Relaxed crystal structures

Al48Ge11O94(CO2) (C2/m), relaxed in r2SCAN:
{"group": "C2/m", "cell": {"a": 18.325, "b": 17.581, "c": 11.686, "beta": 124.94}, "sites": [["Al", "4i", 0.146, 0, 0.4691], ["Al", "4i", 0.1862, 0, 0.7667], ["Al", "4i", 0.3182, 0, 0.239], ["Al", "4i", 0.3594, 0, 0.543], ["Al", "8j", 0.1394, 0.1669, 0.4573], ["Al", "8j", 0.1386, 0.414, 0.9544], ["Al", "8j", 0.14, 0.3338, 0.4561], ["Al", "8j", 0.1414, 0.2499, 0.9604], ["Al", "8j", 0.1426, 0.0832, 0.9622], ["Al", "8j", 0.182, 0.1678, 0.761], ["Al", "8j", 0.1821, 0.2466, 0.2602], ["Al", "8j", 0.1832, 0.082, 0.263], ["Al", "8j", 0.1831, 0.3335, 0.7599], ["Al", "8j", 0.1876, 0.4072, 0.2652], ["Ge", "2a", 0, 0, 0], ["Ge", "4g", 0, 0.1652, 0], ["Ge", "4g", 0, 0.3326, 0], ["Ge", "4h", 0, 0.083, 0.5], ["Ge", "4h", 0, 0.2503, 0.5], ["Ge", "4h", 0, 0.4167, 0.5], ["C", "2b", 0, 0.5, 0], ["O", "4i", 0.0395, 0, 0.4394], ["O", "4i", 0.1108, 0, 0.1681], ["O", "4i", 0.1566, 0, 0.8943], ["O", "4i", 0.2414, 0, 0.6552], ["O", "4i", 0.2717, 0, 0.3603], ["O", "4i", 0.3472, 0, 0.1081], ["O", "4i", 0.428, 0, 0.8929], ["O", "4i", 0.462, 0, 0.5626], ["O", "8j", 0.0361, 0.1659, 0.4354], ["O", "8j", 0.0385, 0.2444, 0.9391], ["O", "8j", 0.0375, 0.3334, 0.4368], ["O", "8j", 0.038, 0.3977, 0.9251], ["O", "8j", 0.0387, 0.0818, 0.9386], ["O", "8j", 0.1104, 0.2501, 0.6638], ["O", "8j", 0.1103, 0.4166, 0.6652], ["O", "8j", 0.1111, 0.1637, 0.1686], ["O", "8j", 0.1132, 0.0823, 0.6648], ["O", "8j", 0.113, 0.3295, 0.1685], ["O", "8j", 0.1508, 0.4174, 0.3831], ["O", "8j", 0.1544, 0.2498, 0.3921], ["O", "8j", 0.1545, 0.166, 0.8914], ["O", "8j", 0.1573, 0.0826, 0.3984], ["O", "8j", 0.1606, 0.3312, 0.8949], ["O", "8j", 0.2255, 0.4174, 0.1425], ["O", "8j", 0.2267, 0.1682, 0.6407], ["O", "8j", 0.2282, 0.3347, 0.64], ["O", "8j", 0.2293, 0.2493, 0.1456], ["O", "8j", 0.2299, 0.0824, 0.1457]]}

Al48TiGe11O96 (C2/m), relaxed in r2SCAN:
{"group": "C2/m", "cell": {"a": 18.304, "b": 17.48, "c": 11.729, "beta": 124.54}, "sites": [["Al", "4i", 0.1432, 0, 0.4628], ["Al", "4i", 0.1821, 0, 0.7605], ["Al", "4i", 0.3186, 0, 0.2408], ["Al", "4i", 0.3584, 0, 0.5398], ["Al", "8j", 0.1429, 0.1667, 0.4624], ["Al", "8j", 0.143, 0.2501, 0.9625], ["Al", "8j", 0.1426, 0.3333, 0.4617], ["Al", "8j", 0.1427, 0.4167, 0.9622], ["Al", "8j", 0.144, 0.0839, 0.9629], ["Al", "8j", 0.1823, 0.1667, 0.7602], ["Al", "8j", 0.182, 0.25, 0.2602], ["Al", "8j", 0.1818, 0.3332, 0.7602], ["Al", "8j", 0.1821, 0.4167, 0.2601], ["Al", "8j", 0.184, 0.0836, 0.2627], ["Ti", "2a", 0, 0, 0], ["Ge", "2b", 0, 0.5, 0], ["Ge", "4g", 0, 0.1676, 0], ["Ge", "4g", 0, 0.3337, 0], ["Ge", "4h", 0, 0.0833, 0.5], ["Ge", "4h", 0, 0.2499, 0.5], ["Ge", "4h", 0, 0.4166, 0.5], ["O", "4i", 0.0389, 0, 0.4389], ["O", "4i", 0.1137, 0, 0.1697], ["O", "4i", 0.1553, 0, 0.8934], ["O", "4i", 0.23, 0, 0.6447], ["O", "4i", 0.2726, 0, 0.3583], ["O", "4i", 0.3451, 0, 0.1074], ["O", "4i", 0.3898, 0, 0.8351], ["O", "4i", 0.462, 0, 0.5621], ["O", "8j", 0.0387, 0.1666, 0.4388], ["O", "8j", 0.0388, 0.2507, 0.9389], ["O", "8j", 0.0386, 0.3332, 0.4386], ["O", "8j", 0.0386, 0.4168, 0.9386], ["O", "8j", 0.04, 0.0861, 0.9385], ["O", "8j", 0.1102, 0.0833, 0.6653], ["O", "8j", 0.1103, 0.1666, 0.1657], ["O", "8j", 0.1102, 0.2499, 0.665], ["O", "8j", 0.1102, 0.3334, 0.165], ["O", "8j", 0.1098, 0.4164, 0.665], ["O", "8j", 0.155, 0.25, 0.3929], ["O", "8j", 0.1549, 0.3334, 0.8928], ["O", "8j", 0.1545, 0.4166, 0.3919], ["O", "8j", 0.1556, 0.0833, 0.3937], ["O", "8j", 0.1563, 0.1672, 0.8935], ["O", "8j", 0.2304, 0.0833, 0.1451], ["O", "8j", 0.2299, 0.1667, 0.6444], ["O", "8j", 0.2298, 0.2498, 0.1446], ["O", "8j", 0.2296, 0.3333, 0.6437], ["O", "8j", 0.2298, 0.4167, 0.1442]]}

Al48SnGe11O96 (C2/m), relaxed in r2SCAN:
{"group": "C2/m", "cell": {"a": 18.318, "b": 17.51, "c": 11.727, "beta": 124.46}, "sites": [["Al", "4i", 0.1436, 0, 0.4632], ["Al", "4i", 0.182, 0, 0.7606], ["Al", "4i", 0.3191, 0, 0.2417], ["Al", "4i", 0.359, 0, 0.5407], ["Al", "8j", 0.1423, 0.3334, 0.4613], ["Al", "8j", 0.1431, 0.1669, 0.4629], ["Al", "8j", 0.1433, 0.2504, 0.9631], ["Al", "8j", 0.1427, 0.4168, 0.9622], ["Al", "8j", 0.1456, 0.0848, 0.9638], ["Al", "8j", 0.1814, 0.3332, 0.7598], ["Al", "8j", 0.1823, 0.1669, 0.76], ["Al", "8j", 0.182, 0.2502, 0.2602], ["Al", "8j", 0.1821, 0.4168, 0.2599], ["Al", "8j", 0.1853, 0.0844, 0.2646], ["Sn", "2a", 0, 0, 0], ["Ge", "2b", 0, 0.5, 0], ["Ge", "4g", 0, 0.1697, 0], ["Ge", "4g", 0, 0.3345, 0], ["Ge", "4h", 0, 0.0833, 0.5], ["Ge", "4h", 0, 0.2499, 0.5], ["Ge", "4h", 0, 0.4166, 0.5], ["O", "4i", 0.0393, 0, 0.4394], ["O", "4i", 0.1177, 0, 0.176], ["O", "4i", 0.1552, 0, 0.8945], ["O", "4i", 0.2301, 0, 0.6451], ["O", "4i", 0.274, 0, 0.3595], ["O", "4i", 0.3452, 0, 0.1075], ["O", "4i", 0.3898, 0, 0.8353], ["O", "4i", 0.4623, 0, 0.5624], ["O", "8j", 0.039, 0.1665, 0.4392], ["O", "8j", 0.0389, 0.2517, 0.9391], ["O", "8j", 0.0386, 0.3331, 0.4386], ["O", "8j", 0.0386, 0.4171, 0.9386], ["O", "8j", 0.041, 0.0903, 0.9364], ["O", "8j", 0.1094, 0.4163, 0.6647], ["O", "8j", 0.1101, 0.0833, 0.6657], ["O", "8j", 0.1101, 0.2499, 0.6649], ["O", "8j", 0.1103, 0.3337, 0.165], ["O", "8j", 0.1107, 0.167, 0.1664], ["O", "8j", 0.1542, 0.4166, 0.3915], ["O", "8j", 0.1552, 0.2501, 0.3932], ["O", "8j", 0.1547, 0.3335, 0.8927], ["O", "8j", 0.1566, 0.0836, 0.3954], ["O", "8j", 0.1575, 0.1679, 0.8943], ["O", "8j", 0.2291, 0.3332, 0.6431], ["O", "8j", 0.23, 0.1667, 0.6447], ["O", "8j", 0.2299, 0.2498, 0.145], ["O", "8j", 0.2299, 0.4168, 0.144], ["O", "8j", 0.2314, 0.0837, 0.1459]]}

Al48ZrGe11O96 (C2/m), relaxed in r2SCAN:
{"group": "C2/m", "cell": {"a": 18.332, "b": 17.518, "c": 11.729, "beta": 124.42}, "sites": [["Al", "4i", 0.1439, 0, 0.4638], ["Al", "4i", 0.182, 0, 0.7607], ["Al", "4i", 0.3198, 0, 0.2427], ["Al", "4i", 0.36, 0, 0.5423], ["Al", "8j", 0.1422, 0.3334, 0.461], ["Al", "8j", 0.1432, 0.1669, 0.4631], ["Al", "8j", 0.1434, 0.2504, 0.9633], ["Al", "8j", 0.1427, 0.4169, 0.9621], ["Al", "8j", 0.1466, 0.0852, 0.9645], ["Al", "8j", 0.1812, 0.3332, 0.7596], ["Al", "8j", 0.1825, 0.1669, 0.7599], ["Al", "8j", 0.1818, 0.2502, 0.26], ["Al", "8j", 0.182, 0.4168, 0.2596], ["Al", "8j", 0.1866, 0.0843, 0.2663], ["Zr", "2a", 0, 0, 0], ["Ge", "2b", 0, 0.5, 0], ["Ge", "4g", 0, 0.1704, 0], ["Ge", "4g", 0, 0.3347, 0], ["Ge", "4h", 0, 0.0833, 0.5], ["Ge", "4h", 0, 0.2499, 0.5], ["Ge", "4h", 0, 0.4165, 0.5], ["O", "4i", 0.0394, 0, 0.4397], ["O", "4i", 0.1199, 0, 0.1789], ["O", "4i", 0.1556, 0, 0.8951], ["O", "4i", 0.2303, 0, 0.6455], ["O", "4i", 0.2761, 0, 0.3616], ["O", "4i", 0.3453, 0, 0.1077], ["O", "4i", 0.3898, 0, 0.8354], ["O", "4i", 0.4628, 0, 0.563], ["O", "8j", 0.0391, 0.1665, 0.4393], ["O", "8j", 0.0391, 0.2522, 0.9393], ["O", "8j", 0.0387, 0.333, 0.4387], ["O", "8j", 0.0386, 0.4172, 0.9386], ["O", "8j", 0.0423, 0.0917, 0.9372], ["O", "8j", 0.1091, 0.4161, 0.6647], ["O", "8j", 0.1101, 0.0833, 0.6659], ["O", "8j", 0.11, 0.2498, 0.6648], ["O", "8j", 0.1103, 0.3338, 0.1649], ["O", "8j", 0.1106, 0.1669, 0.1668], ["O", "8j", 0.1539, 0.4165, 0.3908], ["O", "8j", 0.1552, 0.25, 0.3933], ["O", "8j", 0.1546, 0.3336, 0.8927], ["O", "8j", 0.157, 0.0835, 0.3961], ["O", "8j", 0.1584, 0.1682, 0.8948], ["O", "8j", 0.2289, 0.3332, 0.6428], ["O", "8j", 0.2301, 0.1667, 0.6448], ["O", "8j", 0.2298, 0.2496, 0.1453], ["O", "8j", 0.2298, 0.4168, 0.1439], ["O", "8j", 0.2318, 0.0837, 0.1466]]}

Al48HfGe11O96 (C2/m), relaxed in r2SCAN:
{"group": "C2/m", "cell": {"a": 18.329, "b": 17.512, "c": 11.729, "beta": 124.43}, "sites": [["Al", "4i", 0.1438, 0, 0.4637], ["Al", "4i", 0.182, 0, 0.7607], ["Al", "4i", 0.3197, 0, 0.2425], ["Al", "4i", 0.3599, 0, 0.5422], ["Al", "8j", 0.1422, 0.3334, 0.4611], ["Al", "8j", 0.1432, 0.1669, 0.4631], ["Al", "8j", 0.1434, 0.2504, 0.9632], ["Al", "8j", 0.1427, 0.4168, 0.9621], ["Al", "8j", 0.1463, 0.085, 0.9643], ["Al", "8j", 0.1812, 0.3332, 0.7597], ["Al", "8j", 0.1824, 0.1669, 0.7599], ["Al", "8j", 0.1818, 0.2501, 0.26], ["Al", "8j", 0.182, 0.4168, 0.2596], ["Al", "8j", 0.1864, 0.0842, 0.2661], ["Hf", "2a", 0, 0, 0], ["Ge", "2b", 0, 0.5, 0], ["Ge", "4g", 0, 0.1701, 0], ["Ge", "4g", 0, 0.3346, 0], ["Ge", "4h", 0, 0.0833, 0.5], ["Ge", "4h", 0, 0.2499, 0.5], ["Ge", "4h", 0, 0.4165, 0.5], ["O", "4i", 0.0394, 0, 0.4396], ["O", "4i", 0.1193, 0, 0.1785], ["O", "4i", 0.1556, 0, 0.8949], ["O", "4i", 0.2303, 0, 0.6455], ["O", "4i", 0.2758, 0, 0.3614], ["O", "4i", 0.3454, 0, 0.1077], ["O", "4i", 0.3899, 0, 0.8354], ["O", "4i", 0.4627, 0, 0.5629], ["O", "8j", 0.039, 0.1665, 0.4393], ["O", "8j", 0.0391, 0.2519, 0.9392], ["O", "8j", 0.0387, 0.333, 0.4387], ["O", "8j", 0.0386, 0.4172, 0.9386], ["O", "8j", 0.0421, 0.0907, 0.9373], ["O", "8j", 0.1091, 0.4162, 0.6647], ["O", "8j", 0.1101, 0.0833, 0.6658], ["O", "8j", 0.1101, 0.2498, 0.6648], ["O", "8j", 0.1102, 0.3337, 0.1649], ["O", "8j", 0.1105, 0.1668, 0.1666], ["O", "8j", 0.1539, 0.4165, 0.3909], ["O", "8j", 0.1552, 0.25, 0.3932], ["O", "8j", 0.1546, 0.3335, 0.8927], ["O", "8j", 0.157, 0.0836, 0.396], ["O", "8j", 0.1582, 0.1681, 0.8946], ["O", "8j", 0.229, 0.3333, 0.6429], ["O", "8j", 0.2301, 0.1667, 0.6449], ["O", "8j", 0.2298, 0.2496, 0.1452], ["O", "8j", 0.2298, 0.4168, 0.1439], ["O", "8j", 0.2317, 0.0837, 0.1464]]}

Al48Ge11SiO96 (C2/m), relaxed in r2SCAN:
{"group": "C2/m", "cell": {"a": 18.266, "b": 17.439, "c": 11.734, "beta": 124.68}, "sites": [["Al", "4i", 0.1437, 0, 0.4636], ["Al", "4i", 0.1829, 0, 0.7615], ["Al", "4i", 0.3177, 0, 0.2396], ["Al", "4i", 0.3575, 0, 0.538], ["Al", "8j", 0.1411, 0.4175, 0.9613], ["Al", "8j", 0.1429, 0.0834, 0.9622], ["Al", "8j", 0.1432, 0.1667, 0.4628], ["Al", "8j", 0.1426, 0.2503, 0.9617], ["Al", "8j", 0.1427, 0.3334, 0.462], ["Al", "8j", 0.1802, 0.4177, 0.2581], ["Al", "8j", 0.1822, 0.0834, 0.2606], ["Al", "8j", 0.1822, 0.2502, 0.2605], ["Al", "8j", 0.1821, 0.3334, 0.7606], ["Al", "8j", 0.1827, 0.1666, 0.7607], ["Ge", "2a", 0, 0, 0], ["Ge", "4g", 0, 0.1673, 0], ["Ge", "4g", 0, 0.3351, 0], ["Ge", "4h", 0, 0.0833, 0.5], ["Ge", "4h", 0, 0.2499, 0.5], ["Ge", "4h", 0, 0.4166, 0.5], ["Si", "2b", 0, 0.5, 0], ["O", "4i", 0.039, 0, 0.4391], ["O", "4i", 0.1102, 0, 0.1653], ["O", "4i", 0.1552, 0, 0.8929], ["O", "4i", 0.2316, 0, 0.6459], ["O", "4i", 0.2702, 0, 0.356], ["O", "4i", 0.3453, 0, 0.1082], ["O", "4i", 0.3943, 0, 0.8408], ["O", "4i", 0.4617, 0, 0.5618], ["O", "8j", 0.0385, 0.251, 0.9385], ["O", "8j", 0.0385, 0.3333, 0.4384], ["O", "8j", 0.0377, 0.4214, 0.9412], ["O", "8j", 0.0387, 0.0836, 0.9387], ["O", "8j", 0.0387, 0.1665, 0.4387], ["O", "8j", 0.1102, 0.167, 0.1651], ["O", "8j", 0.1103, 0.2499, 0.6653], ["O", "8j", 0.1098, 0.3338, 0.1644], ["O", "8j", 0.1103, 0.4167, 0.6647], ["O", "8j", 0.1107, 0.0832, 0.6653], ["O", "8j", 0.1536, 0.3341, 0.8919], ["O", "8j", 0.1542, 0.4168, 0.3916], ["O", "8j", 0.1554, 0.0833, 0.3934], ["O", "8j", 0.1553, 0.1668, 0.8928], ["O", "8j", 0.1549, 0.25, 0.3926], ["O", "8j", 0.2289, 0.4169, 0.1434], ["O", "8j", 0.2298, 0.0834, 0.1444], ["O", "8j", 0.2304, 0.1666, 0.6449], ["O", "8j", 0.2298, 0.25, 0.1438], ["O", "8j", 0.2298, 0.3333, 0.6441]]}
